Relaxed structures from a DFT study of bis(N,N'-diisopropylacetamidinato)cobalt adsorbed on bare Cu(111)

They can include metastable forms and reference structures, such as a clean host or a free molecule. Learned potentials proposed many of the starting structures, and made any amorphous part.

The free adsorbate (C16CoH34N4, net moment 3 μB), relaxed in r2SCAN+rVV10:
55
C16CoH34N4
Co -0.025 0.018 0.051
C -3.26 1.473 0.649
C -2.398 2.238 -0.346
C -2.979 2.138 -1.757
N -1.059 1.698 -0.293
C 0.033 2.318 -0.73
C 0.086 3.731 -1.234
N 1.088 1.513 -0.674
C 2.442 1.916 -0.978
C 3.178 0.73 -1.589
C 3.156 2.406 0.282
H -3.27 0.412 0.387
H -4.287 1.842 0.645
H -2.856 1.566 1.658
H -2.394 3.297 -0.046
H -3.999 2.529 -1.795
H -2.371 2.693 -2.474
H -2.997 1.091 -2.071
H 0.295 3.738 -2.306
H -0.852 4.254 -1.065
H 0.89 4.283 -0.745
H 2.436 2.733 -1.715
H 4.216 0.981 -1.814
H 3.168 -0.108 -0.886
H 2.687 0.403 -2.506
H 3.179 1.602 1.022
H 4.183 2.708 0.066
H 2.632 3.254 0.727
C 0.229 0.011 3.64
C 0.531 -1.329 2.985
C 2.01 -1.686 3.133
N 0.149 -1.249 1.593
C -0.082 -2.292 0.802
C -0.107 -3.727 1.243
N -0.281 -1.9 -0.451
C -0.665 -2.779 -1.532
C -2.188 -2.857 -1.649
C -0.051 -2.257 -2.825
H 0.503 0.004 4.696
H 0.794 0.802 3.139
H -0.832 0.251 3.553
H -0.065 -2.099 3.499
H 2.231 -2.651 2.674
H 2.62 -0.929 2.634
H 2.304 -1.73 4.185
H -1.012 -4.222 0.89
H 0.742 -4.264 0.815
H -0.057 -3.816 2.326
H -0.278 -3.792 -1.351
H -2.492 -3.513 -2.468
H -2.59 -1.858 -1.837
H -2.636 -3.227 -0.724
H -0.398 -1.236 -3.008
H 1.037 -2.233 -2.753
H -0.335 -2.878 -3.676

A slab (C16CoCu108H34N4, net moment 2.9 μB), relaxed in r2SCAN+rVV10 with the first 54 atoms held:
163
Lattice="13.0813 0 0 -6.5407 11.3288 0 0 0 30" pbc="T T F"
Cu 2.907 0 5
Cu 7.267 0 5
Cu 11.628 0 5
Cu 0.727 1.259 5
Cu 5.087 1.259 5
Cu 9.448 1.259 5
Cu -1.454 2.518 5
Cu 2.907 2.518 5
Cu 7.267 2.518 5
Cu 0.727 3.776 5
Cu 5.087 3.776 5
Cu 9.448 3.776 5
Cu -1.454 5.035 5
Cu 2.907 5.035 5
Cu 7.267 5.035 5
Cu -3.634 6.294 5
Cu 0.727 6.294 5
Cu 5.087 6.294 5
Cu -1.454 7.553 5
Cu 2.907 7.553 5
Cu 7.267 7.553 5
Cu -3.634 8.811 5
Cu 0.727 8.811 5
Cu 5.087 8.811 5
Cu -5.814 10.07 5
Cu -1.454 10.07 5
Cu 2.907 10.07 5
Cu 1.454 0 7.056
Cu 5.814 0 7.056
Cu 10.174 0 7.056
Cu -0.727 1.259 7.056
Cu 3.634 1.259 7.056
Cu 7.994 1.259 7.056
Cu 1.454 2.518 7.056
Cu 5.814 2.518 7.056
Cu 10.174 2.518 7.056
Cu -0.727 3.776 7.056
Cu 3.634 3.776 7.056
Cu 7.994 3.776 7.056
Cu -2.907 5.035 7.056
Cu 1.454 5.035 7.056
Cu 5.814 5.035 7.056
Cu -0.727 6.294 7.056
Cu 3.634 6.294 7.056
Cu 7.994 6.294 7.056
Cu -2.907 7.553 7.056
Cu 1.454 7.553 7.056
Cu 5.814 7.553 7.056
Cu -5.087 8.811 7.056
Cu -0.727 8.811 7.056
Cu 3.634 8.811 7.056
Cu -2.907 10.07 7.056
Cu 1.454 10.07 7.056
Cu 5.814 10.07 7.056
Cu 2.178 1.244 9.091
Cu 6.53 1.247 9.092
Cu 10.89 1.244 9.084
Cu -0.004 2.506 9.088
Cu 4.353 2.506 9.095
Cu 8.714 2.503 9.09
Cu -2.178 3.789 9.139
Cu 2.173 3.766 9.095
Cu 6.533 3.761 9.093
Cu 4.355 5.024 9.097
Cu 8.713 5.024 9.095
Cu 2.162 6.279 9.103
Cu 6.533 6.284 9.093
Cu -0.008 7.536 9.104
Cu 4.353 7.539 9.096
Cu 8.715 7.543 9.093
Cu -2.186 8.788 9.101
Cu 2.172 8.797 9.094
Cu 6.534 8.801 9.096
Cu -4.367 10.059 9.097
Cu -0.01 10.055 9.096
Cu 4.354 10.054 9.09
Cu -2.189 11.315 9.096
Cu 2.171 11.312 9.089
Cu 6.533 11.314 9.091
Cu -0.03 5.026 9.154
Cu -2.173 6.261 9.15
Cu 0.725 1.229 11.114
Cu 5.073 1.24 11.135
Cu 9.434 1.233 11.126
Cu 2.903 2.491 11.132
Cu 7.247 2.495 11.137
Cu 11.62 2.476 11.087
Cu 0.732 3.747 11.12
Cu 9.409 3.743 11.108
Cu 5.077 3.754 11.135
Cu 2.904 5.021 11.122
Cu 7.239 5.017 11.123
Cu 5.08 6.278 11.136
Cu 9.42 6.289 11.111
Cu 2.906 7.536 11.128
Cu 7.247 7.541 11.131
Cu -3.645 8.801 11.132
Cu 0.72 8.793 11.12
Cu 5.077 8.793 11.138
Cu -1.473 10.054 11.127
Cu 2.905 10.057 11.122
Cu 7.256 10.052 11.14
Cu -3.646 11.31 11.144
Cu 0.717 11.319 11.117
Cu 5.077 11.3 11.124
Cu 0.721 6.286 11.177
Cu -1.456 7.539 11.161
Cu -1.455 5.012 11.435
H 0.871 8.933 13.133
H 9.522 3.994 13.168
H -3.388 6.529 13.294
H 2.823 5.344 13.472
H 11.325 1.966 13.564
H 1.971 2.987 13.569
N -1.613 4.683 13.654
H 0.518 11.221 13.718
H -0.015 1.733 13.788
H 2.81 10.091 13.95
C -0.649 3.761 13.985
C 10.046 4.505 14.009
H -0.949 10.292 14.049
C -0.886 2.292 14.139
N 0.509 4.349 14.171
H 8.348 5.837 14.217
C 9.437 5.891 14.152
C 0.884 9.157 14.222
C 1.785 3.685 14.408
C 2.867 4.753 14.395
Co -0.344 6.16 14.368
H 2.893 8.375 14.363
C 0.086 10.449 14.366
H 3.861 4.309 14.466
C 2.362 9.307 14.57
N 0.254 7.993 14.812
H -3.251 6.389 15.043
H 9.845 2.613 15.1
H -1.051 2.035 15.189
H 2.721 5.443 15.232
C 9.753 3.685 15.263
H 0.077 10.844 15.383
H 8.725 3.878 15.577
H 2.524 9.571 15.617
C 1.857 2.901 15.717
H 1.121 2.102 15.776
H 2.847 2.45 15.809
H 10.414 3.975 16.08
C 0.005 7.827 16.111
N -0.549 6.646 16.354
H 1.707 3.573 16.563
H 0.812 9.701 16.817
H -0.883 4.148 17.15
H -3.027 5.796 17.241
C 0.33 8.811 17.2
C -0.95 6.243 17.69
H -2.737 7.477 17.688
H -0.579 9.106 17.729
C -2.451 6.444 17.902
H 0.996 8.349 17.932
H 0.554 4.721 17.989
C -0.532 4.802 17.951
H -0.434 6.865 18.432
H -0.939 4.44 18.898
H -2.731 6.215 18.933

A slab (C16CoCu108H34N4, net moment 2.4 μB), relaxed in r2SCAN+rVV10 with the first 54 atoms held:
163
Lattice="13.0813 0 0 -6.5407 11.3288 0 0 0 30" pbc="T T F"
Cu 2.907 0 5
Cu 7.267 0 5
Cu 11.628 0 5
Cu 0.727 1.259 5
Cu 5.087 1.259 5
Cu 9.448 1.259 5
Cu -1.454 2.518 5
Cu 2.907 2.518 5
Cu 7.267 2.518 5
Cu 0.727 3.776 5
Cu 5.087 3.776 5
Cu 9.448 3.776 5
Cu -1.454 5.035 5
Cu 2.907 5.035 5
Cu 7.267 5.035 5
Cu -3.634 6.294 5
Cu 0.727 6.294 5
Cu 5.087 6.294 5
Cu -1.454 7.553 5
Cu 2.907 7.553 5
Cu 7.267 7.553 5
Cu -3.634 8.811 5
Cu 0.727 8.811 5
Cu 5.087 8.811 5
Cu -5.814 10.07 5
Cu -1.454 10.07 5
Cu 2.907 10.07 5
Cu 1.454 0 7.056
Cu 5.814 0 7.056
Cu 10.174 0 7.056
Cu -0.727 1.259 7.056
Cu 3.634 1.259 7.056
Cu 7.994 1.259 7.056
Cu 1.454 2.518 7.056
Cu 5.814 2.518 7.056
Cu 10.174 2.518 7.056
Cu -0.727 3.776 7.056
Cu 3.634 3.776 7.056
Cu 7.994 3.776 7.056
Cu -2.907 5.035 7.056
Cu 1.454 5.035 7.056
Cu 5.814 5.035 7.056
Cu -0.727 6.294 7.056
Cu 3.634 6.294 7.056
Cu 7.994 6.294 7.056
Cu -2.907 7.553 7.056
Cu 1.454 7.553 7.056
Cu 5.814 7.553 7.056
Cu -5.087 8.811 7.056
Cu -0.727 8.811 7.056
Cu 3.634 8.811 7.056
Cu -2.907 10.07 7.056
Cu 1.454 10.07 7.056
Cu 5.814 10.07 7.056
Cu 2.186 1.227 9.119
Cu 6.532 1.243 9.09
Cu 10.899 1.249 9.089
Cu 0.008 2.524 9.134
Cu 4.35 2.505 9.093
Cu 8.72 2.507 9.084
Cu 2.151 3.763 9.136
Cu 6.54 3.767 9.087
Cu 10.898 3.767 9.091
Cu 4.348 5.024 9.09
Cu 8.716 5.032 9.087
Cu -2.184 6.283 9.091
Cu 2.169 6.279 9.097
Cu 6.532 6.283 9.091
Cu -0.009 7.534 9.093
Cu 4.349 7.539 9.086
Cu 8.713 7.547 9.093
Cu -2.191 8.796 9.09
Cu 2.165 8.794 9.092
Cu 6.537 8.802 9.093
Cu 4.349 10.048 9.087
Cu -0.015 10.056 9.09
Cu -2.215 11.316 9.149
Cu 2.175 11.311 9.084
Cu 6.537 11.32 9.091
Cu 0.008 4.992 9.151
Cu -4.357 10.086 9.157
Cu 0.704 1.218 11.104
Cu 5.104 1.248 11.114
Cu 9.418 1.231 11.11
Cu 2.92 2.503 11.107
Cu 7.275 2.507 11.112
Cu 11.592 2.496 11.107
Cu 5.093 3.773 11.097
Cu 9.422 3.77 11.112
Cu -1.473 5.031 11.123
Cu 2.914 5.034 11.128
Cu 7.264 5.029 11.124
Cu 0.718 6.282 11.126
Cu 5.083 6.291 11.126
Cu 9.437 6.277 11.136
Cu -1.463 7.529 11.138
Cu 2.897 7.537 11.132
Cu 7.258 7.533 11.132
Cu -3.636 8.781 11.126
Cu 0.716 8.787 11.138
Cu 5.07 8.777 11.125
Cu -1.458 10.026 11.122
Cu 2.888 10.04 11.124
Cu 7.233 10.035 11.133
Cu 0.726 11.294 11.111
Cu 5.06 11.297 11.096
Cu 0.714 3.74 11.447
Cu -3.636 11.32 11.452
H 5.467 0.681 13.04
H 11.231 3.041 13.034
Co 1.81 1.866 13.239
H 5.604 4.172 13.338
H 4.553 10.892 13.339
N 2.713 0.201 13.624
N 0.903 3.533 13.616
H 12.106 1.628 13.725
H 4.599 2.099 13.728
H 0.463 6.126 13.653
H -3.387 8.937 13.652
C 5.005 1.111 13.946
C -1.385 2.615 13.941
C 1.829 4.511 14.029
H 3.996 6.032 13.97
H 6.16 9.029 13.964
C -4.754 10.55 14.033
N 3.059 4.146 14.127
N -5.984 10.914 14.131
H 2.07 6.647 14.175
H 8.087 8.414 14.17
C 1.298 5.892 14.32
C -4.223 9.168 14.318
C 5.468 4.54 14.362
C 4.688 10.52 14.362
C 3.933 0.193 14.479
C -0.317 3.539 14.471
H -0.728 4.555 14.497
H 6.224 5.311 14.53
H 3.932 9.749 14.527
H -2.2 10.504 14.506
C 4.075 5.109 14.569
C 6.081 9.948 14.568
H 5.818 1.22 14.668
H 10.884 2.504 14.663
H 11.041 0.019 15.049
H 5.656 3.709 15.046
H 0.933 5.97 15.347
H -3.859 9.086 15.346
C 3.553 0.625 15.898
H 3.226 1.67 15.884
H 0.394 2.066 15.879
C 0.065 3.11 15.892
C 6.249 9.603 16.049
C 3.906 5.447 16.052
H 2.737 0.022 16.303
H 0.878 3.716 16.297
H 2.97 5.961 16.266
H 7.184 9.087 16.261
H 4.727 6.085 16.385
H 5.426 8.963 16.377
H 4.41 0.539 16.568
H -0.793 3.194 16.562
H 3.933 4.526 16.64
H 6.221 10.521 16.641

A slab (C16CoCu108H34N4, net moment 3 μB), relaxed in r2SCAN+rVV10 with the first 54 atoms held:
163
Lattice="13.0813 0 0 -6.5407 11.3288 0 0 0 30" pbc="T T F"
Cu 2.907 0 5
Cu 7.267 0 5
Cu 11.628 0 5
Cu 0.727 1.259 5
Cu 5.087 1.259 5
Cu 9.448 1.259 5
Cu -1.454 2.518 5
Cu 2.907 2.518 5
Cu 7.267 2.518 5
Cu 0.727 3.776 5
Cu 5.087 3.776 5
Cu 9.448 3.776 5
Cu -1.454 5.035 5
Cu 2.907 5.035 5
Cu 7.267 5.035 5
Cu -3.634 6.294 5
Cu 0.727 6.294 5
Cu 5.087 6.294 5
Cu -1.454 7.553 5
Cu 2.907 7.553 5
Cu 7.267 7.553 5
Cu -3.634 8.811 5
Cu 0.727 8.811 5
Cu 5.087 8.811 5
Cu -5.814 10.07 5
Cu -1.454 10.07 5
Cu 2.907 10.07 5
Cu 1.454 0 7.056
Cu 5.814 0 7.056
Cu 10.174 0 7.056
Cu -0.727 1.259 7.056
Cu 3.634 1.259 7.056
Cu 7.994 1.259 7.056
Cu 1.454 2.518 7.056
Cu 5.814 2.518 7.056
Cu 10.174 2.518 7.056
Cu -0.727 3.776 7.056
Cu 3.634 3.776 7.056
Cu 7.994 3.776 7.056
Cu -2.907 5.035 7.056
Cu 1.454 5.035 7.056
Cu 5.814 5.035 7.056
Cu -0.727 6.294 7.056
Cu 3.634 6.294 7.056
Cu 7.994 6.294 7.056
Cu -2.907 7.553 7.056
Cu 1.454 7.553 7.056
Cu 5.814 7.553 7.056
Cu -5.087 8.811 7.056
Cu -0.727 8.811 7.056
Cu 3.634 8.811 7.056
Cu -2.907 10.07 7.056
Cu 1.454 10.07 7.056
Cu 5.814 10.07 7.056
Cu 2.173 1.246 9.103
Cu 6.534 1.244 9.1
Cu 10.893 1.247 9.103
Cu -0.009 2.505 9.104
Cu 4.355 2.504 9.101
Cu 8.713 2.501 9.101
Cu 2.173 3.764 9.101
Cu 6.533 3.76 9.095
Cu 10.896 3.765 9.108
Cu -0.01 5.023 9.107
Cu 4.356 5.021 9.099
Cu 8.712 5.019 9.093
Cu -2.182 6.279 9.108
Cu 2.174 6.281 9.097
Cu 6.533 6.281 9.096
Cu -0.008 7.54 9.104
Cu 4.354 7.538 9.098
Cu 8.712 7.542 9.093
Cu -2.187 8.799 9.1
Cu 2.173 8.797 9.097
Cu 6.529 8.798 9.094
Cu -4.369 10.058 9.094
Cu -0.009 10.058 9.098
Cu 4.351 10.055 9.097
Cu -2.185 11.316 9.097
Cu 2.172 11.314 9.101
Cu 6.533 11.315 9.098
Cu 0.712 1.236 11.133
Cu 5.079 1.237 11.141
Cu 9.435 1.233 11.139
Cu 2.901 2.498 11.136
Cu 7.253 2.497 11.142
Cu 11.615 2.496 11.149
Cu 0.715 3.757 11.139
Cu 5.08 3.756 11.141
Cu 9.434 3.754 11.131
Cu 2.903 5.017 11.133
Cu 7.25 5.012 11.125
Cu 0.724 6.274 11.133
Cu 5.077 6.274 11.142
Cu 9.43 6.277 11.109
Cu -1.468 7.542 11.145
Cu 2.901 7.535 11.135
Cu 7.25 7.534 11.13
Cu -3.648 8.795 11.134
Cu 0.719 8.799 11.132
Cu 5.075 8.79 11.141
Cu 2.895 10.046 11.138
Cu 7.256 10.041 11.129
Cu -1.463 10.054 11.144
Cu -3.639 11.303 11.128
Cu 0.714 11.309 11.142
Cu 5.073 11.301 11.129
Cu -1.463 5.012 11.17
H -1.481 7.285 13.392
H 0.35 1.2 13.528
H 0.788 6.237 13.543
H 9.992 1.288 13.577
H -3.776 6.773 13.626
H 2.11 3.103 13.674
H 1.647 0.026 13.846
H 8.394 3.177 13.775
H 8.261 5.342 13.759
H 3.368 1.896 14.005
C 9.081 5.888 14.228
H 0.776 7.891 14.188
C 0.909 0.679 14.32
C 0.397 6.879 14.342
C -2.792 5.019 14.388
N -1.531 5.463 14.426
C -1.123 6.848 14.357
H 8.539 0.805 14.475
C 9.421 1.449 14.5
C 2.608 2.533 14.468
C 9.035 2.913 14.637
N 10.249 3.704 14.584
H 0.192 0.064 14.868
H 3.105 3.251 15.124
C 1.571 1.708 15.227
H 8.735 6.232 15.207
H 10.058 1.148 15.337
Co -0.983 3.764 15.337
H 0.786 6.492 15.29
H -1.257 8.747 15.374
C -1.649 7.734 15.486
H -2.736 7.796 15.499
N 0.554 2.571 15.785
H 7.333 2.522 15.917
C 8.239 3.132 15.923
H 2.087 1.167 16.032
H 7.946 4.175 16.049
H -1.316 7.342 16.45
H 8.847 2.841 16.783
C 0.49 2.91 17.069
N -0.529 3.732 17.295
H -2.413 5.532 17.726
H 2.466 2.704 17.871
H 0.046 6.279 18.022
H 1.425 1.315 18.148
C 1.444 2.406 18.113
H 10.148 4.003 18.439
C -0.804 4.37 18.564
C -2.251 4.845 18.561
H 1.191 5.203 18.823
C 0.152 5.537 18.817
H 1.197 2.788 19.1
H -0.692 3.645 19.384
H -2.496 5.364 19.49
H -0.06 6.022 19.773

A slab (C16CoCu108H34N4, net moment 2.4 μB), relaxed in r2SCAN+rVV10 with the first 54 atoms held:
163
Lattice="13.0813 0 0 -6.5407 11.3288 0 0 0 30" pbc="T T F"
Cu 2.907 0 5
Cu 7.267 0 5
Cu 11.628 0 5
Cu 0.727 1.259 5
Cu 5.087 1.259 5
Cu 9.448 1.259 5
Cu -1.454 2.518 5
Cu 2.907 2.518 5
Cu 7.267 2.518 5
Cu 0.727 3.776 5
Cu 5.087 3.776 5
Cu 9.448 3.776 5
Cu -1.454 5.035 5
Cu 2.907 5.035 5
Cu 7.267 5.035 5
Cu -3.634 6.294 5
Cu 0.727 6.294 5
Cu 5.087 6.294 5
Cu -1.454 7.553 5
Cu 2.907 7.553 5
Cu 7.267 7.553 5
Cu -3.634 8.811 5
Cu 0.727 8.811 5
Cu 5.087 8.811 5
Cu -5.814 10.07 5
Cu -1.454 10.07 5
Cu 2.907 10.07 5
Cu 1.454 0 7.056
Cu 5.814 0 7.056
Cu 10.174 0 7.056
Cu -0.727 1.259 7.056
Cu 3.634 1.259 7.056
Cu 7.994 1.259 7.056
Cu 1.454 2.518 7.056
Cu 5.814 2.518 7.056
Cu 10.174 2.518 7.056
Cu -0.727 3.776 7.056
Cu 3.634 3.776 7.056
Cu 7.994 3.776 7.056
Cu -2.907 5.035 7.056
Cu 1.454 5.035 7.056
Cu 5.814 5.035 7.056
Cu -0.727 6.294 7.056
Cu 3.634 6.294 7.056
Cu 7.994 6.294 7.056
Cu -2.907 7.553 7.056
Cu 1.454 7.553 7.056
Cu 5.814 7.553 7.056
Cu -5.087 8.811 7.056
Cu -0.727 8.811 7.056
Cu 3.634 8.811 7.056
Cu -2.907 10.07 7.056
Cu 1.454 10.07 7.056
Cu 5.814 10.07 7.056
Cu 2.17 1.243 9.09
Cu 6.526 1.241 9.092
Cu 10.897 1.249 9.093
Cu 4.346 2.504 9.09
Cu 8.709 2.496 9.087
Cu 2.146 3.764 9.149
Cu 6.536 3.758 9.084
Cu 10.897 3.768 9.091
Cu 0.006 5.003 9.118
Cu 4.351 5.019 9.09
Cu 8.719 5.025 9.089
Cu -2.172 6.3 9.134
Cu 2.17 6.281 9.093
Cu 6.539 6.284 9.084
Cu -0.029 7.539 9.135
Cu 4.36 7.543 9.087
Cu 8.717 7.544 9.091
Cu 2.168 8.8 9.09
Cu 6.536 8.808 9.087
Cu -4.365 10.059 9.091
Cu -0.011 10.055 9.097
Cu 4.352 10.059 9.091
Cu -2.19 11.31 9.093
Cu 2.169 11.315 9.086
Cu 6.533 11.323 9.093
Cu 0.003 2.533 9.156
Cu -2.172 8.768 9.151
Cu 0.725 1.229 11.126
Cu 5.076 1.235 11.138
Cu 9.43 1.224 11.125
Cu 2.902 2.473 11.122
Cu 7.249 2.488 11.124
Cu 11.594 2.482 11.132
Cu 5.087 3.742 11.112
Cu 9.421 3.745 11.096
Cu -1.476 4.995 11.104
Cu 2.924 5.024 11.114
Cu 7.238 5.007 11.11
Cu 0.74 6.279 11.106
Cu 5.095 6.284 11.112
Cu 9.412 6.273 11.107
Cu 2.913 7.549 11.097
Cu 7.242 7.546 11.113
Cu -3.653 8.807 11.124
Cu 0.734 8.81 11.128
Cu 5.083 8.805 11.124
Cu -1.462 10.058 11.127
Cu 2.903 10.067 11.126
Cu 7.257 10.053 11.136
Cu -3.643 11.305 11.138
Cu 0.717 11.313 11.132
Cu 5.078 11.309 11.131
Cu -1.466 7.516 11.448
Cu 0.724 3.767 11.452
H 3.286 4.46 13.043
H 9.053 6.819 13.037
Co -0.369 5.642 13.238
H 8.911 3.342 13.342
H 3.426 7.945 13.339
N 0.531 3.976 13.625
N -1.275 7.309 13.617
H 0.971 1.383 13.65
H 9.928 5.405 13.725
H 2.415 5.875 13.732
H -1.716 9.902 13.652
C 2.822 4.887 13.949
C -3.563 6.392 13.943
H 10.517 1.477 13.961
C -0.395 2.997 14.033
C -0.349 8.288 14.029
H 1.819 9.808 13.963
N -1.626 3.36 14.132
N 0.882 7.924 14.127
H 12.445 0.86 14.168
H -0.109 10.424 14.172
C 0.135 1.614 14.317
C -0.88 9.669 14.318
C 9.047 2.969 14.365
C 3.291 8.316 14.362
H 8.29 2.198 14.529
H 2.159 2.95 14.505
C 1.751 3.967 14.48
C -2.494 7.315 14.473
H -2.905 8.331 14.5
H 4.047 9.087 14.528
C 10.439 2.395 14.567
C 1.898 8.888 14.566
H 3.634 4.997 14.672
H 8.707 6.279 14.666
H 3.477 7.488 15.048
H 8.861 3.795 15.054
H 0.499 1.531 15.345
H -1.244 9.748 15.346
C 1.371 4.396 15.9
H 1.045 5.441 15.889
H -1.784 5.84 15.88
C -2.111 6.885 15.893
C 10.608 2.045 16.047
C 1.728 9.232 16.047
H 11.542 1.527 16.257
H 0.555 3.792 16.304
H -1.297 7.49 16.297
H 0.793 9.749 16.259
H 9.785 1.405 16.375
H 2.551 9.871 16.378
H 10.582 2.961 16.643
H 2.228 4.308 16.57
H -2.969 6.97 16.564
H 1.754 8.314 16.639

The free adsorbate (C16CoH34N4, net moment 3 μB), relaxed in r2SCAN+rVV10:
55
C16CoH34N4
Co -0.012 -0.002 -0.052
C -1.767 -1.564 -2.776
C -1.271 -2.529 -1.708
C -2.442 -3.122 -0.925
N -0.371 -1.81 -0.834
C 0.537 -2.368 -0.04
C 0.871 -3.831 0.002
N 1.114 -1.455 0.733
C 2.217 -1.721 1.627
C 2.108 -0.784 2.824
C 3.554 -1.528 0.911
H -2.463 -2.054 -3.458
H -0.93 -1.165 -3.352
H -2.279 -0.723 -2.301
H -0.738 -3.35 -2.212
H -3.134 -3.651 -1.585
H -2.092 -3.822 -0.163
H -2.987 -2.32 -0.42
H 0.549 -4.259 0.955
H 0.384 -4.379 -0.8
H 1.948 -3.982 -0.071
H 2.164 -2.757 1.994
H 2.94 -0.927 3.516
H 2.118 0.253 2.478
H 1.172 -0.948 3.36
H 3.633 -0.496 0.56
H 4.395 -1.732 1.578
H 3.635 -2.184 0.042
C 1.754 1.549 -2.779
C 1.277 2.512 -1.7
C 2.46 3.069 -0.908
N 0.361 1.803 -0.836
C -0.538 2.37 -0.038
C -0.85 3.837 0.012
N -1.127 1.461 0.731
C -2.222 1.741 1.631
C -3.565 1.57 0.921
C -2.122 0.801 2.826
H 2.461 2.031 -3.455
H 2.248 0.692 -2.313
H 0.91 1.174 -3.36
H 0.764 3.35 -2.195
H 2.124 3.768 -0.139
H 2.984 2.249 -0.41
H 3.166 3.588 -1.56
H -1.925 4.004 -0.063
H -0.524 4.255 0.967
H -0.354 4.383 -0.787
H -2.153 2.776 1.999
H -4.4 1.791 1.591
H -3.663 0.539 0.573
H -3.638 2.225 0.051
H -2.147 -0.235 2.479
H -1.182 0.952 3.359
H -2.95 0.954 3.52

A slab (C16CoCu108H34N4, net moment 2.1 μB), relaxed in rev-vdW-DF2 with the first 54 atoms held:
163
Lattice="13.2553 0 0 -6.6277 11.4794 0 0 0 30.399" pbc="T T F"
Cu 2.946 0 5.066
Cu 7.364 0 5.066
Cu 11.783 0 5.066
Cu 0.737 1.276 5.066
Cu 5.155 1.276 5.066
Cu 9.574 1.276 5.066
Cu -1.473 2.551 5.066
Cu 2.946 2.551 5.066
Cu 7.364 2.551 5.066
Cu 0.737 3.826 5.066
Cu 5.155 3.826 5.066
Cu 9.574 3.826 5.066
Cu -1.473 5.102 5.066
Cu 2.946 5.102 5.066
Cu 7.364 5.102 5.066
Cu -3.682 6.378 5.066
Cu 0.737 6.378 5.066
Cu 5.155 6.378 5.066
Cu -1.473 7.654 5.066
Cu 2.946 7.654 5.066
Cu 7.364 7.654 5.066
Cu -3.682 8.928 5.066
Cu 0.737 8.928 5.066
Cu 5.155 8.928 5.066
Cu -5.891 10.204 5.066
Cu -1.473 10.204 5.066
Cu 2.946 10.204 5.066
Cu 1.473 0 7.15
Cu 5.891 0 7.15
Cu 10.309 0 7.15
Cu -0.737 1.276 7.15
Cu 3.682 1.276 7.15
Cu 8.1 1.276 7.15
Cu 1.473 2.551 7.15
Cu 5.891 2.551 7.15
Cu 10.309 2.551 7.15
Cu -0.737 3.826 7.15
Cu 3.682 3.826 7.15
Cu 8.1 3.826 7.15
Cu -2.946 5.102 7.15
Cu 1.473 5.102 7.15
Cu 5.891 5.102 7.15
Cu -0.737 6.378 7.15
Cu 3.682 6.378 7.15
Cu 8.1 6.378 7.15
Cu -2.946 7.654 7.15
Cu 1.473 7.654 7.15
Cu 5.891 7.654 7.15
Cu -5.155 8.928 7.15
Cu -0.737 8.928 7.15
Cu 3.682 8.928 7.15
Cu -2.946 10.204 7.15
Cu 1.473 10.204 7.15
Cu 5.891 10.204 7.15
Cu 2.211 1.241 9.249
Cu 6.616 1.255 9.206
Cu 11.04 1.261 9.204
Cu 4.401 2.535 9.211
Cu 8.833 2.538 9.204
Cu 6.625 3.813 9.205
Cu 11.041 3.815 9.208
Cu 4.403 5.087 9.207
Cu 8.83 5.095 9.207
Cu -2.215 6.363 9.212
Cu 2.194 6.357 9.215
Cu 6.617 6.363 9.211
Cu -0.013 7.63 9.213
Cu 4.403 7.635 9.206
Cu 8.827 7.644 9.213
Cu -2.222 8.91 9.209
Cu 2.19 8.906 9.212
Cu 6.621 8.915 9.211
Cu -0.019 10.186 9.21
Cu 4.404 10.178 9.204
Cu 2.2 11.458 9.204
Cu 6.623 11.469 9.211
Cu 0.01 2.552 9.256
Cu 2.177 3.805 9.258
Cu 0.007 5.051 9.27
Cu -4.418 10.219 9.275
Cu -2.25 11.462 9.265
Cu 5.164 1.257 11.248
Cu 11.744 2.523 11.241
Cu 5.157 3.817 11.243
Cu 5.122 11.44 11.242
Cu 0.701 1.223 11.267
Cu 9.54 1.241 11.26
Cu 2.962 2.537 11.269
Cu 7.366 2.534 11.262
Cu 9.548 3.812 11.264
Cu -1.49 5.086 11.275
Cu 2.947 5.092 11.274
Cu 7.357 5.088 11.273
Cu 0.722 6.351 11.273
Cu 5.146 6.367 11.274
Cu 9.561 6.355 11.286
Cu -1.487 7.623 11.289
Cu 2.929 7.628 11.283
Cu 7.352 7.629 11.282
Cu -3.689 8.899 11.272
Cu 0.718 8.897 11.288
Cu 5.133 8.888 11.272
Cu -1.489 10.159 11.273
Cu 2.921 10.168 11.272
Cu 7.326 10.163 11.278
Cu 0.728 11.44 11.264
Cu 0.725 3.775 11.64
Cu -3.695 11.471 11.644
H 5.476 0.772 13.236
H 11.434 2.997 13.229
Co 1.829 1.886 13.369
H 5.636 4.319 13.542
H 4.644 10.938 13.546
N 2.717 0.236 13.815
N 0.936 3.537 13.809
H 12.317 1.584 13.936
H 4.596 2.185 13.945
H 0.429 6.132 13.862
H -3.405 9.12 13.858
C -1.353 2.579 14.146
C 5.009 1.189 14.153
C 1.845 4.541 14.236
H 3.975 6.122 14.225
H 6.304 9.131 14.22
C -4.82 10.711 14.239
N 3.086 4.201 14.353
H 2.041 6.691 14.366
H 8.238 8.56 14.359
N -6.06 11.05 14.358
C 1.281 5.915 14.525
C -4.257 9.335 14.522
C 5.495 4.655 14.584
C 4.786 10.598 14.587
C 3.939 0.256 14.679
C -0.285 3.513 14.673
H -0.713 4.531 14.707
H -2.264 10.716 14.711
C 4.082 5.183 14.81
H 6.235 5.447 14.776
H 4.045 9.806 14.776
C 6.198 10.066 14.81
H 5.826 1.292 14.885
H 11.086 2.472 14.877
H 5.71 3.805 15.249
H 4.572 11.446 15.255
H 0.928 5.995 15.566
H -3.903 9.25 15.562
C 3.545 0.68 16.103
H 3.2 1.727 16.094
H 0.457 2.04 16.084
C 0.11 3.086 16.096
C 3.905 5.495 16.303
C 6.374 9.747 16.302
H 2.735 0.057 16.511
H 0.919 3.71 16.505
H 2.945 5.975 16.529
H 7.334 9.264 16.524
H 4.709 6.165 16.645
H 5.57 9.075 16.639
H 4.411 0.604 16.777
H -0.757 3.159 16.77
H 3.97 4.562 16.885
H 6.311 10.677 16.888
